Relaxed structures: Fm-3m YH2(111) on P63/mmc Nb4AlC3(0001)

3 cells of YH2(111) on 4 of Nb4AlC3(0001), with [11-2] along [11-20]; the film is strained by −1.4% and −1.4% in the plane and +0.5% along its normal. The learned potential PET-MAD placed the film on the substrate, for up to three pairs of terminations. DFT then relaxed up to 6 Å on each side of the interface, with the rest of the substrate held and the rest of the film rigid, and the same atoms of each slab alone.

The interface (4 Al, 12 C, 24 H, 16 Nb and 12 Y atoms), relaxed in r2SCAN+rVV10:
68
Lattice="6.2706 0 0 -3.1353 5.4305 0 0 0 35.84" pbc="T T F"
Al 1.573 0.902 6.606
Al 4.708 0.902 6.606
Al 0.005 3.617 6.606
Al 3.14 3.617 6.606
Nb 3.133 0.001 8.813
Nb 6.268 0.001 8.813
Nb 1.565 2.716 8.813
Nb 4.701 2.716 8.813
C -0.002 1.81 9.988
C 3.133 1.81 9.988
C -1.569 4.525 9.988
C 1.566 4.525 9.988
Nb 1.565 0.906 11.288
Nb 4.701 0.906 11.288
Nb -0.002 3.621 11.288
Nb 3.133 3.621 11.288
C 0 0 12.611
C 1.567 2.716 12.611
C 4.702 2.714 12.611
C -0.001 5.43 12.612
Nb 0 1.81 13.963
Nb 3.143 1.81 13.954
Nb -1.571 4.531 13.954
Nb 1.564 4.519 13.953
C 1.543 0.871 15.263
C 4.682 0.942 15.262
C 0.041 3.618 15.261
C 3.133 3.62 15.261
Nb 3.133 0.001 16.392
Nb 1.62 2.627 16.433
Nb -1.519 2.808 16.434
Nb 3.028 5.428 16.433
H 5.471 0.001 18.303
H 1.963 2.027 18.303
H -1.174 3.402 18.305
Y 4.124 1.724 19.259
Y 0.997 3.705 19.26
Y -1.996 5.425 19.26
H -0.005 1.809 20.016
H 3.133 3.618 20.021
H -0.003 5.429 20.109
H 4.174 1.8 21.511
H 1.036 3.626 21.508
H -2.083 5.428 21.509
Y 0.001 1.807 22.266
Y 3.13 3.621 22.265
Y -0.002 5.429 22.312
H 5.23 0 23.054
H 2.086 1.814 23.054
H -1.051 3.612 23.052
H -0.001 1.808 24.527
H 3.134 3.618 24.527
H -0.001 5.428 24.527
Y 2.088 1.808 25.287
Y -1.047 3.618 25.287
Y 2.088 5.428 25.287
H 4.178 1.809 26.078
H 1.043 3.619 26.078
H -2.092 5.429 26.078
H 2.088 1.806 27.57
H -1.047 3.617 27.57
H 2.088 5.427 27.57
Y 4.182 1.807 28.27
Y 1.046 3.617 28.27
Y -2.089 5.427 28.27
H 3.134 0.001 29.216
H -0.002 1.811 29.216
H 3.133 3.621 29.216

The strained slab of Fm-3m YH2(111) alone (24 H and 12 Y atoms), relaxed in r2SCAN+rVV10:
36
Lattice="6.2706 0 0 -3.1353 5.4305 0 0 0 24" pbc="T T F"
H 5.23 0.001 6.607
H 2.095 1.811 6.607
H -1.041 3.621 6.607
Y 1.05 0.001 7.57
Y 4.185 1.812 7.57
Y 1.05 3.622 7.57
H 3.139 0.001 8.221
H 0.004 1.811 8.221
H 3.14 3.621 8.221
H 4.183 1.807 9.729
H 1.048 3.617 9.729
H -2.088 5.427 9.729
Y 0.002 1.806 10.497
Y 3.138 3.616 10.498
Y 0.002 5.426 10.497
H 2.093 1.807 11.281
H -1.042 3.617 11.281
H 2.093 5.428 11.281
H 0.004 1.806 12.74
H 3.139 3.617 12.74
H 0.004 5.427 12.74
Y 2.093 1.806 13.501
Y -1.042 3.617 13.501
Y 2.093 5.427 13.501
H 4.184 1.807 14.291
H 1.048 3.617 14.291
H -2.087 5.428 14.291
H 2.094 1.805 15.783
H -1.042 3.615 15.783
H 2.094 5.425 15.783
Y 4.187 1.805 16.484
Y 1.051 3.616 16.484
Y -2.084 5.426 16.484
H 0.004 1.809 17.43
H 3.139 3.62 17.43
H 0.003 5.43 17.43

The interface (4 Al, 12 C, 24 H, 16 Nb and 12 Y atoms), relaxed in r2SCAN+rVV10:
68
Lattice="6.2706 0 0 -3.1353 5.4305 0 0 0 35.84" pbc="T T F"
Nb -1.566 2.714 6.67
Nb 1.569 2.714 6.67
Nb -3.133 5.429 6.67
Nb 0.002 5.429 6.67
C 1.569 0.903 7.779
C 4.704 0.903 7.779
C 0.001 3.619 7.779
C 3.136 3.619 7.779
Nb 0.002 1.811 9.153
Nb 3.137 1.811 9.153
Nb -1.566 4.526 9.153
Nb 1.569 4.526 9.153
C -1.567 2.713 10.45
C 1.569 2.713 10.45
C -3.134 5.428 10.45
C 0.001 5.428 10.45
Nb 1.567 0.903 11.798
Nb 4.706 0.898 11.787
Nb 0.003 3.627 11.785
Nb 3.125 3.621 11.784
C 0 1.779 13.079
C 3.11 1.826 13.079
C -1.541 4.539 13.078
C 1.567 4.523 13.102
Nb -1.565 2.715 14.212
Nb 3.161 0.039 14.303
Nb 1.522 2.712 14.302
Nb -3.109 5.386 14.302
Al 1.565 0.902 16.535
Al 5.095 1.128 16.521
Al 3.135 3.171 16.521
Al -0.39 3.844 16.52
H 1.565 0.905 18.419
H 1.563 4.526 18.688
Y 3.639 0.896 19.175
Y 0.536 2.707 19.175
Y -2.619 4.545 19.175
H 4.7 2.717 19.8
H 5.781 0.831 20.002
H 2.526 2.726 20.002
H -0.479 4.597 20.003
H 3.671 0.927 21.425
H 0.496 2.726 21.423
H 3.662 4.507 21.424
Y -0.505 0.891 22.252
Y 2.584 2.718 22.253
Y -0.519 4.556 22.252
H 1.567 0.912 22.985
H -1.57 2.72 22.965
H 1.564 4.532 22.974
H -0.524 0.912 24.462
H 2.611 2.723 24.462
H -0.524 4.533 24.462
Y 1.565 0.912 25.222
Y -1.57 2.722 25.222
Y 1.565 4.533 25.222
H 3.655 0.913 26.013
H 0.52 2.723 26.013
H -2.615 4.533 26.013
H 1.565 0.911 27.505
H -1.57 2.721 27.505
H 1.565 4.531 27.505
Y 3.658 0.911 28.206
Y 0.523 2.721 28.206
Y -2.612 4.532 28.206
H -0.525 0.915 29.151
H 2.611 2.725 29.151
H -0.525 4.536 29.151
